Relaxed structures: 6H SiC(0001)A on Fd-3m ZnGa2O4(111)

8 cells of SiC(0001)A on 2 of ZnGa2O4(111), with [11-20] along [1-10]; the film is strained by −4.3% and −4.3% in the plane and +0.9% along its normal. The learned potential PET-MAD placed the film on the substrate, for up to three pairs of terminations. DFT then relaxed up to 6 Å on each side of the interface, with the rest of the substrate held and the rest of the film rigid, and the same atoms of each slab alone.

The interface (72 C, 32 Ga, 64 O, 72 Si and 16 Zn atoms), relaxed in r2SCAN+rVV10:
256
Lattice="-2.9424 5.0964 0 -8.8272 -5.0964 0 0 0 56" pbc="T T F"
Ga -5.886 3.393 7.34
Zn -5.973 -3.449 8.041
Zn -2.861 1.744 8.074
O -2.982 -0.127 8.185
O -7.248 2.604 8.202
O -4.54 2.577 8.193
O -10.18 -2.481 8.403
O -7.443 -2.467 8.359
O -8.798 -0.116 8.361
O -5.845 0.022 8.509
O -0.044 -0.025 8.493
Ga -7.383 -0.867 9.333
Ga -10.254 -0.83 9.35
Ga -8.789 -3.37 9.352
Ga -4.491 -0.826 9.537
Ga -5.906 1.618 9.537
Ga -4.317 4.302 9.565
O -2.935 -1.694 10.384
O -8.808 -1.688 10.49
O -7.503 -4.332 10.629
O -4.504 0.796 10.644
O -5.855 -1.556 10.666
O -7.217 0.804 10.667
O -1.366 0.766 10.668
O -2.961 3.531 10.669
Zn -5.932 -3.425 11.295
Zn -2.898 1.725 11.331
Ga -8.792 -5.076 11.871
Ga -5.921 -0.02 11.898
Zn -8.835 -1.703 12.419
Zn -2.934 -1.694 12.477
O -8.827 -3.553 13.147
O -10.433 -0.772 13.147
O -7.222 -0.772 13.147
O -4.548 -0.772 13.147
O -1.337 -0.772 13.147
O -5.885 1.544 13.147
O -5.885 -3.398 13.257
O -2.942 1.699 13.257
Ga -7.356 -4.247 14.294
Ga -5.885 -1.699 14.294
Ga -7.356 0.849 14.294
Ga -4.414 0.849 14.294
Ga -1.471 0.849 14.294
Ga -2.942 3.398 14.294
O -5.885 0 15.331
O 0 0 15.331
O -7.222 -2.626 15.44
O -4.548 -2.626 15.44
O -8.827 0.155 15.44
O -2.942 0.155 15.44
O -4.279 2.471 15.44
O -1.606 2.471 15.44
Zn -8.827 -1.699 16.096
Zn -2.942 -1.699 16.096
Ga -5.885 -3.398 16.696
Ga -2.942 1.699 16.696
Zn -5.885 0 17.297
Zn 0 0 17.297
O -7.222 -4.169 17.952
O -5.885 -1.854 17.952
O -7.49 0.927 17.952
O -4.279 0.927 17.952
O -1.605 0.927 17.952
O -2.942 3.243 17.952
O -8.827 -1.699 18.062
O -2.942 -1.699 18.062
Ga -7.356 -2.548 19.099
Ga -4.414 -2.548 19.099
Ga -8.827 0 19.099
Ga -2.942 0 19.099
Ga -4.414 2.548 19.099
Ga -1.471 2.548 19.099
O -5.885 -3.398 20.135
O -2.942 1.699 20.135
O -8.827 -3.243 20.245
O -10.164 -0.927 20.245
O -7.49 -0.927 20.245
O -4.279 -0.927 20.245
O -1.605 -0.927 20.245
O -5.885 1.854 20.245
Zn -5.873 0.015 20.881
Zn -0.011 0.001 20.864
Ga -8.826 -1.721 21.473
Ga -5.883 3.394 21.491
Zn -5.877 -3.361 21.983
Zn -2.95 1.703 22.129
O -10.116 -2.458 22.707
O -4.597 2.614 22.718
O -8.828 -5.015 22.833
O -7.487 -2.477 22.793
O -2.939 -0.183 22.786
O -7.237 2.592 22.829
O -8.834 -0.1 22.868
O -5.883 0.029 22.876
Ga -8.944 -3.431 23.937
Ga -10.402 -0.903 23.878
Ga -7.322 -0.856 23.887
Ga -4.387 -0.797 23.931
Ga -5.778 1.681 23.931
Ga -4.379 4.248 23.92
Zn -8.827 1.636 24.438
O -2.968 3.363 24.708
O -5.877 -1.628 24.866
O -8.823 -1.732 25.008
O -4.501 0.772 25.049
O -1.407 0.768 25.032
O -5.896 3.353 25.024
O -10.407 0.769 25.059
O -7.253 0.759 25.076
Zn -2.947 3.325 26.639
Si -1.462 0.792 26.746
Si -8.855 -1.777 26.779
Ga -5.886 -1.727 26.816
Si -10.365 0.766 26.822
Si -7.317 0.788 26.835
Si -4.425 0.827 26.762
Si -5.862 3.33 26.793
C -8.831 -0.055 27.337
C -2.954 -0.053 27.332
C -7.416 -2.639 27.374
C -5.867 0.019 27.449
C -0.029 -0.004 27.439
C -1.413 2.447 27.391
C -7.3 2.464 27.386
C -4.474 2.462 27.401
Si -2.944 -0.053 29.25
Si -4.421 2.491 29.239
Si -1.472 2.483 29.237
Si -7.381 -2.615 29.259
Si -8.838 -0.061 29.266
Si -5.882 -0.04 29.291
Si -7.344 2.488 29.267
Si -2.958 5.04 29.263
C -8.837 -3.457 29.948
C -10.305 -0.911 29.913
C -7.362 -0.909 29.913
C -4.412 -0.907 29.919
C -8.833 1.644 29.904
C -2.948 1.643 29.908
C -4.426 4.187 29.919
C -5.885 1.649 29.955
Si -8.834 -3.455 31.802
Si -10.304 -0.908 31.792
Si -7.364 -0.908 31.797
Si -4.416 -0.907 31.797
Si -8.834 1.641 31.794
Si -5.889 1.644 31.807
Si -2.947 1.642 31.788
Si -4.421 4.189 31.793
C -8.833 -1.756 32.458
C -5.891 -1.756 32.458
C -10.304 0.792 32.458
C -7.362 0.792 32.458
C -4.419 0.792 32.458
C -1.477 0.792 32.458
C -5.891 3.34 32.458
C -2.948 3.34 32.458
Si -8.833 -1.758 34.332
Si -5.89 -1.758 34.332
Si -10.304 0.79 34.332
Si -7.361 0.79 34.332
Si -4.419 0.79 34.332
Si -1.477 0.79 34.332
Si -5.89 3.338 34.332
Si -2.948 3.338 34.332
C -8.833 -3.457 35.002
C -10.304 -0.909 35.002
C -7.362 -0.909 35.002
C -4.42 -0.909 35.002
C -8.833 1.639 35.002
C -5.891 1.639 35.002
C -2.948 1.639 35.002
C -4.42 4.188 35.002
Si -8.833 -3.457 36.87
Si -10.304 -0.909 36.87
Si -7.362 -0.909 36.87
Si -4.419 -0.909 36.87
Si -8.833 1.64 36.87
Si -5.891 1.64 36.87
Si -2.948 1.64 36.87
Si -4.419 4.188 36.87
C -7.362 -2.608 37.536
C -8.834 -0.059 37.536
C -5.891 -0.059 37.536
C -2.949 -0.059 37.536
C -7.362 2.489 37.536
C -4.42 2.489 37.536
C -1.478 2.489 37.536
C -2.949 5.037 37.536
Si -7.362 -2.606 39.404
Si -8.834 -0.058 39.404
Si -5.891 -0.058 39.404
Si -2.949 -0.058 39.404
Si -7.362 2.49 39.404
Si -4.42 2.49 39.404
Si -1.478 2.49 39.404
Si -2.949 5.038 39.404
C -8.834 -1.757 40.07
C -5.892 -1.757 40.07
C -10.305 0.791 40.07
C -7.363 0.791 40.07
C -4.421 0.791 40.07
C -1.478 0.791 40.07
C -5.892 3.339 40.07
C -2.949 3.339 40.07
Si -8.833 -1.756 41.944
Si -5.891 -1.756 41.944
Si -10.304 0.793 41.944
Si -7.362 0.793 41.944
Si -4.42 0.793 41.944
Si -1.477 0.793 41.944
Si -5.891 3.341 41.944
Si -2.948 3.341 41.944
C -7.362 -2.605 42.615
C -8.833 -0.056 42.615
C -5.891 -0.056 42.615
C -2.948 -0.056 42.615
C -7.362 2.492 42.615
C -4.419 2.492 42.615
C -1.477 2.492 42.615
C -2.948 5.04 42.615
Si -7.362 -2.586 44.5
Si -8.814 -0.069 44.499
Si -5.907 -0.067 44.5
Si -2.93 -0.069 44.499
Si -7.362 2.49 44.463
Si -4.419 2.511 44.5
Si -1.477 2.49 44.463
Si -2.965 5.029 44.5
C -8.841 -3.449 45.098
C -10.303 -0.916 45.098
C -4.418 -0.916 45.098
C -8.825 1.646 45.097
C -5.899 1.647 45.098
C -2.94 1.646 45.097
C -7.36 -0.907 45.269
C -4.418 4.19 45.269
Si -8.761 -3.494 46.966
Si -10.302 -0.823 46.965
Si -4.417 -0.823 46.965
Si -8.904 1.6 46.965
Si -5.819 1.602 46.966
Si -3.019 1.6 46.965
Si -7.361 -0.906 47.333
Si -4.418 4.19 47.333
C -10.304 0.794 47.589
C -4.42 0.794 47.589
C -8.911 -1.8 47.707
C -5.809 -1.802 47.706
C -7.361 0.886 47.708
C -1.476 0.886 47.708
C -5.969 3.296 47.707
C -2.866 3.295 47.706
Si -7.36 2.492 48.669
Si -1.475 2.492 48.669

The strained slab of 6H SiC(0001)A alone (72 C and 72 Si atoms), relaxed in r2SCAN+rVV10:
144
Lattice="-2.9424 5.0964 0 -8.8272 -5.0964 0 0 0 35.84" pbc="T T F"
Si -8.833 -1.801 7.133
Si -10.345 0.818 7.134
Si -7.321 0.818 7.135
Si -4.46 0.818 7.134
Si -1.437 0.818 7.134
Si -5.891 3.295 7.134
C -7.302 -2.569 7.41
C -4.479 -2.569 7.412
C -5.891 -0.124 7.411
C -4.359 2.528 7.411
C -1.536 2.527 7.411
C -2.949 4.973 7.41
C -8.833 -0.055 7.483
C -2.948 -0.055 7.483
Si -7.347 -2.594 9.296
Si -5.891 -0.073 9.296
Si -7.378 2.503 9.296
Si -4.404 2.503 9.296
Si -1.493 2.503 9.296
Si -2.949 5.024 9.296
Si -8.833 -0.055 9.41
Si -2.948 -0.054 9.41
C -8.834 -3.453 9.983
C -10.31 -0.907 9.997
C -7.356 -0.908 9.997
C -4.426 -0.907 9.997
C -5.891 1.644 9.983
C -8.834 1.651 9.997
C -2.949 1.651 9.998
C -4.413 4.189 9.997
Si -8.834 -3.452 11.853
Si -10.307 -0.905 11.877
Si -7.361 -0.905 11.877
Si -4.422 -0.905 11.877
Si -8.834 1.646 11.877
Si -5.892 1.644 11.853
Si -2.949 1.646 11.877
Si -4.418 4.191 11.877
C -8.834 -1.754 12.53
C -5.892 -1.754 12.53
C -10.305 0.795 12.53
C -7.363 0.795 12.53
C -4.42 0.795 12.53
C -1.478 0.795 12.53
C -5.892 3.343 12.53
C -2.949 3.343 12.53
Si -8.834 -1.756 14.404
Si -5.891 -1.756 14.404
Si -10.305 0.793 14.404
Si -7.362 0.793 14.404
Si -4.42 0.793 14.404
Si -1.478 0.793 14.404
Si -5.891 3.341 14.404
Si -2.949 3.341 14.404
C -8.834 -3.454 15.074
C -10.305 -0.906 15.074
C -7.363 -0.906 15.074
C -4.421 -0.906 15.074
C -8.834 1.642 15.074
C -5.892 1.642 15.074
C -2.949 1.642 15.074
C -4.421 4.19 15.074
Si -8.834 -3.454 16.942
Si -10.305 -0.906 16.942
Si -7.363 -0.906 16.942
Si -4.42 -0.906 16.942
Si -8.834 1.642 16.942
Si -5.892 1.642 16.942
Si -2.949 1.642 16.942
Si -4.42 4.19 16.942
C -7.363 -2.605 17.608
C -8.835 -0.057 17.608
C -5.892 -0.057 17.608
C -2.95 -0.057 17.608
C -7.363 2.491 17.608
C -4.421 2.491 17.608
C -1.479 2.491 17.608
C -2.95 5.04 17.608
Si -7.363 -2.604 19.476
Si -8.835 -0.056 19.476
Si -5.892 -0.056 19.476
Si -2.95 -0.055 19.476
Si -7.363 2.493 19.476
Si -4.421 2.493 19.476
Si -1.479 2.493 19.476
Si -2.95 5.041 19.476
C -8.835 -1.754 20.143
C -5.893 -1.754 20.143
C -10.306 0.794 20.143
C -7.364 0.794 20.143
C -4.422 0.794 20.143
C -1.479 0.794 20.143
C -5.893 3.342 20.143
C -2.95 3.342 20.143
Si -8.834 -1.753 22.017
Si -5.892 -1.753 22.017
Si -10.305 0.795 22.017
Si -7.363 0.795 22.017
Si -4.42 0.795 22.017
Si -1.478 0.795 22.017
Si -5.892 3.344 22.017
Si -2.949 3.344 22.017
C -7.363 -2.602 22.687
C -8.834 -0.054 22.687
C -5.892 -0.054 22.687
C -2.949 -0.054 22.687
C -7.363 2.494 22.687
C -4.42 2.494 22.687
C -1.478 2.494 22.687
C -2.949 5.043 22.687
Si -7.363 2.493 24.535
Si -1.478 2.493 24.535
Si -7.363 -2.583 24.572
Si -8.815 -0.066 24.572
Si -5.908 -0.065 24.573
Si -2.931 -0.066 24.572
Si -4.42 2.514 24.572
Si -2.966 5.032 24.573
C -8.842 -3.447 25.171
C -10.304 -0.913 25.17
C -4.419 -0.914 25.17
C -8.826 1.648 25.169
C -5.9 1.65 25.171
C -2.941 1.648 25.169
C -7.361 -0.904 25.341
C -4.419 4.192 25.341
Si -8.762 -3.492 27.038
Si -10.303 -0.82 27.037
Si -4.418 -0.82 27.037
Si -8.905 1.602 27.038
Si -5.82 1.605 27.038
Si -3.02 1.602 27.038
Si -7.362 -0.903 27.405
Si -4.419 4.193 27.405
C -10.305 0.796 27.662
C -4.421 0.796 27.662
C -8.912 -1.798 27.78
C -5.81 -1.799 27.779
C -7.362 0.889 27.78
C -1.477 0.889 27.78
C -5.97 3.299 27.78
C -2.868 3.297 27.779
Si -7.361 2.495 28.741
Si -1.476 2.495 28.741

The interface (72 C, 32 Ga, 64 O, 72 Si and 16 Zn atoms), relaxed in r2SCAN+rVV10:
256
Lattice="-2.9424 5.0964 0 -8.8272 -5.0964 0 0 0 56" pbc="T T F"
Ga -5.886 3.393 7.231
Zn -5.973 -3.449 7.931
Zn -2.861 1.744 7.965
O -2.982 -0.127 8.075
O -7.248 2.604 8.093
O -4.54 2.577 8.084
O -7.443 -2.467 8.25
O -10.18 -2.481 8.294
O -8.798 -0.116 8.252
O -5.845 0.022 8.4
O -0.044 -0.025 8.383
Ga -8.789 -3.37 9.242
Ga -7.383 -0.867 9.224
Ga -10.254 -0.83 9.24
Ga -4.491 -0.826 9.427
Ga -5.906 1.618 9.428
Ga -4.317 4.302 9.456
O -2.935 -1.694 10.274
O -8.808 -1.688 10.381
O -7.503 -4.332 10.52
O -4.504 0.796 10.535
O -5.855 -1.556 10.556
O -7.217 0.804 10.558
O -1.366 0.766 10.559
O -2.961 3.531 10.56
Zn -5.932 -3.425 11.186
Zn -2.898 1.725 11.221
Ga -8.792 -5.076 11.762
Ga -5.921 -0.02 11.788
Zn -8.835 -1.703 12.309
Zn -2.934 -1.694 12.368
O -8.827 -3.553 13.038
O -10.433 -0.772 13.038
O -7.222 -0.772 13.038
O -4.548 -0.772 13.038
O -1.337 -0.772 13.038
O -5.885 1.544 13.038
O -5.885 -3.398 13.148
O -2.942 1.699 13.148
Ga -7.356 -4.247 14.184
Ga -5.885 -1.699 14.184
Ga -7.356 0.849 14.184
Ga -4.414 0.849 14.184
Ga -1.471 0.849 14.184
Ga -2.942 3.398 14.184
O -5.885 0 15.221
O 0 0 15.221
O -7.222 -2.626 15.331
O -4.548 -2.626 15.331
O -8.827 0.155 15.331
O -2.942 0.155 15.331
O -4.279 2.471 15.331
O -1.606 2.471 15.331
Zn -8.827 -1.699 15.986
Zn -2.942 -1.699 15.986
Ga -5.885 -3.398 16.587
Ga -2.942 1.699 16.587
Zn -5.885 0 17.188
Zn 0 0 17.188
O -7.222 -4.169 17.843
O -5.885 -1.854 17.843
O -7.49 0.927 17.843
O -4.279 0.927 17.843
O -1.605 0.927 17.843
O -2.942 3.243 17.843
O -8.827 -1.699 17.953
O -2.942 -1.699 17.953
Ga -7.356 -2.548 18.989
Ga -4.414 -2.548 18.989
Ga -8.827 0 18.989
Ga -2.942 0 18.989
Ga -4.414 2.548 18.989
Ga -1.471 2.548 18.989
O -5.885 -3.398 20.026
O -2.942 1.699 20.026
O -8.827 -3.243 20.136
O -10.164 -0.927 20.136
O -7.49 -0.927 20.136
O -4.279 -0.927 20.136
O -1.605 -0.927 20.136
O -5.885 1.854 20.136
Zn -5.866 0.003 20.772
Zn -2.947 5.087 20.755
Ga -8.846 -1.686 21.364
Ga -2.944 -1.695 21.382
Zn -8.792 1.688 21.874
Zn -2.942 1.691 22.02
O -10.129 -2.434 22.598
O -2.978 -0.191 22.608
O -4.316 -2.466 22.72
O -8.831 -0.149 22.684
O -11.699 -0.042 22.724
O -4.571 2.643 22.677
O -7.446 -2.504 22.759
O -5.859 -0.013 22.767
Ga -8.925 -3.46 23.769
Ga -10.385 -0.933 23.828
Ga -7.345 -0.816 23.778
Ga -1.453 -0.82 23.81
Ga -4.376 -0.747 23.822
Ga -5.826 1.696 23.822
Zn -5.939 -3.365 24.329
O -1.514 0.845 24.598
O -7.291 0.822 24.758
O -8.854 -1.679 24.899
O -2.987 -1.686 24.915
O -4.525 0.813 24.94
O -2.981 3.494 24.923
O -7.48 -4.301 24.95
O -5.912 -1.564 24.967
Zn -1.537 0.882 26.527
Si -2.989 3.435 26.636
Si -7.461 -4.262 26.713
Si -8.909 -1.682 26.67
Si -5.918 -1.634 26.727
Si -2.99 -1.645 26.684
Ga -7.381 0.863 26.707
Si -4.439 0.852 26.653
C -7.406 -2.523 27.23
C -4.466 2.565 27.225
C -4.459 -2.457 27.278
C -8.936 -0.006 27.266
C -5.86 0.007 27.34
C -3.047 -0.008 27.291
C -1.53 2.65 27.282
C -2.961 5.074 27.33
Si -2.996 0.023 29.13
Si -4.461 2.574 29.142
Si -1.529 2.58 29.128
Si -7.415 -2.526 29.159
Si -4.46 -2.507 29.159
Si -8.897 0.013 29.151
Si -5.918 0.023 29.183
Si -0.058 0.016 29.155
C -8.885 -3.372 29.803
C -5.936 -3.374 29.795
C -10.354 -0.828 29.838
C -7.41 -0.824 29.803
C -4.457 -0.824 29.845
C -1.53 -0.829 29.809
C -5.935 1.729 29.809
C -2.994 1.722 29.798
Si -8.882 -3.373 31.688
Si -5.938 -3.373 31.69
Si -10.352 -0.826 31.697
Si -7.411 -0.825 31.692
Si -4.463 -0.825 31.702
Si -1.526 -0.826 31.688
Si -5.936 1.726 31.693
Si -2.995 1.723 31.684
C -7.409 -2.524 32.357
C -4.467 -2.524 32.357
C -8.88 0.025 32.357
C -5.938 0.025 32.357
C -2.995 0.025 32.357
C -0.053 0.025 32.357
C -4.467 2.573 32.357
C -1.524 2.573 32.357
Si -7.409 -2.524 34.225
Si -4.466 -2.524 34.225
Si -8.88 0.025 34.225
Si -5.937 0.025 34.225
Si -2.995 0.025 34.225
Si -0.053 0.025 34.225
Si -4.466 2.573 34.225
Si -1.524 2.573 34.225
C -7.409 -4.222 34.891
C -8.88 -1.674 34.891
C -5.938 -1.674 34.891
C -2.995 -1.674 34.891
C -7.409 0.874 34.891
C -4.467 0.874 34.891
C -1.524 0.874 34.891
C -2.995 3.422 34.891
Si -7.408 -4.223 36.759
Si -8.879 -1.675 36.759
Si -5.937 -1.675 36.759
Si -2.994 -1.675 36.759
Si -7.408 0.873 36.759
Si -4.465 0.874 36.759
Si -1.523 0.874 36.759
Si -2.994 3.422 36.759
C -8.879 -3.374 37.426
C -5.937 -3.373 37.426
C -10.351 -0.825 37.426
C -7.408 -0.825 37.426
C -4.466 -0.825 37.426
C -1.523 -0.825 37.426
C -5.937 1.723 37.426
C -2.995 1.723 37.426
Si -8.878 -3.375 39.3
Si -5.935 -3.375 39.3
Si -10.349 -0.827 39.3
Si -7.407 -0.827 39.3
Si -4.464 -0.827 39.3
Si -1.522 -0.827 39.3
Si -5.935 1.721 39.3
Si -2.993 1.722 39.3
C -7.406 -4.224 39.97
C -8.877 -1.676 39.97
C -5.935 -1.676 39.97
C -2.993 -1.676 39.97
C -7.406 0.873 39.97
C -4.464 0.873 39.97
C -1.522 0.873 39.97
C -2.993 3.421 39.97
Si -7.407 -4.224 41.839
Si -8.878 -1.676 41.839
Si -5.935 -1.676 41.839
Si -2.993 -1.676 41.839
Si -7.407 0.873 41.839
Si -4.464 0.873 41.839
Si -1.522 0.873 41.839
Si -2.993 3.421 41.839
C -7.406 -2.525 42.504
C -4.464 -2.525 42.504
C -8.877 0.024 42.504
C -5.935 0.024 42.504
C -2.993 0.024 42.504
C -0.05 0.024 42.504
C -4.464 2.572 42.504
C -1.521 2.572 42.504
Si -8.837 -5.05 44.373
Si -7.406 -2.572 44.373
Si -8.918 0.047 44.373
Si -5.894 0.046 44.373
Si -3.033 0.047 44.373
Si -4.463 2.524 44.373
Si -4.463 -2.525 44.452
Si -1.521 2.571 44.452
C -7.406 -0.826 44.838
C -1.521 -0.826 44.838
C -8.865 -3.382 45.093
C -5.946 -3.381 45.095
C -10.349 -0.813 45.094
C -4.464 -0.813 45.094
C -5.923 1.715 45.093
C -3.004 1.716 45.095
Si -7.409 -0.828 46.601
Si -1.525 -0.828 46.601
Si -8.899 -3.362 47.109
Si -5.912 -3.36 47.111
Si -10.348 -0.852 47.109
Si -4.463 -0.852 47.109
Si -5.956 1.735 47.109
Si -2.97 1.736 47.111
C -4.462 -2.525 47.599
C -7.406 -2.403 47.588
C -8.772 -0.036 47.589
C -6.041 -0.038 47.586
C -2.888 -0.036 47.589
C -0.156 -0.038 47.586
C -1.52 2.572 47.599
C -4.464 2.694 47.588
Si -7.402 -0.824 48.777
Si -1.518 -0.824 48.777

The strained slab of 6H SiC(0001)A alone (72 C and 72 Si atoms), relaxed in r2SCAN+rVV10:
144
Lattice="-2.9424 5.0964 0 -8.8272 -5.0964 0 0 0 35.84" pbc="T T F"
Si -7.406 -4.274 7.03
Si -8.918 -1.654 7.03
Si -5.893 -1.654 7.031
Si -3.034 -1.654 7.03
Si -4.463 0.823 7.03
Si -2.951 3.442 7.031
C -8.817 0.055 7.303
C -5.993 0.055 7.304
C -2.933 0.055 7.303
C -0.108 0.055 7.304
C -7.406 2.502 7.303
C -1.521 2.502 7.303
C -7.406 -2.527 7.377
C -4.463 2.569 7.377
Si -4.464 -2.545 9.188
Si -8.861 0.03 9.188
Si -5.951 0.03 9.189
Si -2.976 0.031 9.188
Si -0.066 0.031 9.188
Si -1.521 2.551 9.188
Si -7.405 -2.527 9.309
Si -4.463 2.569 9.309
C -8.883 -3.38 9.889
C -5.928 -3.381 9.889
C -10.348 -0.828 9.874
C -7.406 -0.82 9.89
C -4.463 -0.828 9.874
C -1.521 -0.82 9.889
C -5.942 1.716 9.889
C -2.985 1.716 9.889
Si -10.348 -0.828 11.75
Si -4.463 -0.828 11.75
Si -8.881 -3.379 11.774
Si -5.93 -3.379 11.774
Si -7.406 -0.823 11.774
Si -1.521 -0.823 11.774
Si -5.939 1.718 11.774
Si -2.988 1.717 11.774
C -7.406 -2.527 12.43
C -4.463 -2.527 12.43
C -8.877 0.021 12.43
C -5.935 0.021 12.43
C -2.992 0.021 12.43
C -0.05 0.021 12.43
C -4.463 2.57 12.43
C -1.521 2.57 12.43
Si -7.405 -2.527 14.298
Si -4.463 -2.527 14.298
Si -8.877 0.021 14.298
Si -5.934 0.021 14.298
Si -2.992 0.021 14.298
Si -0.049 0.021 14.298
Si -4.463 2.57 14.298
Si -1.521 2.57 14.298
C -7.406 -4.226 14.964
C -8.877 -1.677 14.964
C -5.935 -1.677 14.964
C -2.992 -1.677 14.964
C -7.406 0.871 14.964
C -4.463 0.871 14.964
C -1.521 0.871 14.964
C -2.992 3.419 14.964
Si -7.405 -4.226 16.832
Si -8.876 -1.678 16.832
Si -5.933 -1.678 16.832
Si -2.991 -1.678 16.832
Si -7.405 0.87 16.832
Si -4.462 0.87 16.832
Si -1.52 0.87 16.832
Si -2.991 3.418 16.832
C -8.876 -3.377 17.5
C -5.934 -3.377 17.5
C -10.347 -0.829 17.5
C -7.405 -0.829 17.5
C -4.463 -0.829 17.5
C -1.52 -0.829 17.5
C -5.934 1.72 17.5
C -2.991 1.72 17.5
Si -8.875 -3.378 19.373
Si -5.932 -3.378 19.373
Si -10.346 -0.83 19.373
Si -7.403 -0.83 19.373
Si -4.461 -0.83 19.373
Si -1.519 -0.83 19.373
Si -5.932 1.718 19.373
Si -2.99 1.718 19.373
C -7.403 -4.227 20.043
C -8.874 -1.679 20.043
C -5.932 -1.679 20.043
C -2.99 -1.679 20.043
C -7.403 0.869 20.043
C -4.461 0.869 20.043
C -1.518 0.869 20.043
C -2.99 3.417 20.043
Si -7.403 -4.227 21.912
Si -8.874 -1.679 21.912
Si -5.932 -1.679 21.912
Si -2.99 -1.679 21.912
Si -7.403 0.869 21.912
Si -4.461 0.869 21.912
Si -1.519 0.869 21.912
Si -2.99 3.417 21.912
C -7.403 -2.528 22.577
C -4.461 -2.528 22.577
C -8.874 0.02 22.577
C -5.932 0.02 22.577
C -2.989 0.02 22.577
C -0.047 0.02 22.577
C -4.461 2.568 22.577
C -1.518 2.568 22.577
Si -8.833 -5.053 24.446
Si -7.403 -2.575 24.446
Si -8.915 0.043 24.446
Si -5.891 0.043 24.446
Si -3.03 0.044 24.446
Si -4.46 2.521 24.446
Si -4.46 -2.529 24.525
Si -1.518 2.568 24.525
C -7.403 -0.829 24.911
C -1.518 -0.829 24.911
C -8.862 -3.385 25.167
C -5.943 -3.384 25.168
C -10.345 -0.816 25.167
C -4.461 -0.816 25.167
C -5.92 1.711 25.167
C -3.001 1.712 25.168
Si -7.406 -0.831 26.674
Si -1.521 -0.831 26.674
Si -8.896 -3.365 27.182
Si -5.909 -3.363 27.184
Si -10.345 -0.855 27.183
Si -4.46 -0.855 27.183
Si -5.953 1.731 27.182
Si -2.967 1.733 27.184
C -4.459 -2.528 27.672
C -7.403 -2.406 27.661
C -8.769 -0.04 27.662
C -6.038 -0.041 27.659
C -2.884 -0.04 27.662
C -0.153 -0.041 27.659
C -1.517 2.568 27.672
C -4.46 2.69 27.661
Si -7.399 -0.828 28.85
Si -1.514 -0.828 28.85
